Relaxed crystal structures

Sb2Te3 (C2/m), relaxed in r2SCAN+D4:
{"group": "C2/m", "cell": {"a": 15.486, "b": 4.247, "c": 10.33, "beta": 95.74}, "sites": [["Sb", "4i", 0.0173, 0, 0.2858], ["Sb", "4i", 0.2364, 0, 0.6806], ["Te", "4i", 0.1686, 0, 0.1504], ["Te", "4i", 0.3638, 0, 0.5035], ["Te", "4i", 0.4265, 0, 0.1399]]}

YBiTe3 (R3m), relaxed in r2SCAN+D4:
{"group": "R3m", "cell": {"a": 4.378, "c": 31.513}, "sites": [["Y", "3a", 0, 0, 0], ["Bi", "3a", 0, 0, 0.2031], ["Te", "3a", 0, 0, 0.3844], ["Te", "3a", 0, 0, 0.6055], ["Te", "3a", 0, 0, 0.8165]]}

YBiTe3 (P21/m), relaxed in r2SCAN+D4:
{"group": "P2_1/m", "cell": {"a": 7.667, "b": 4.359, "c": 10.962, "beta": 103.62}, "sites": [["Y", "2e", 0.135, 0.75, 0.1761], ["Bi", "2e", 0.6566, 0.25, 0.2075], ["Te", "2e", 0.7568, 0.75, -0.0032], ["Te", "2e", 0.5234, 0.75, 0.35], ["Te", "2e", 0.0368, 0.25, 0.3429]]}
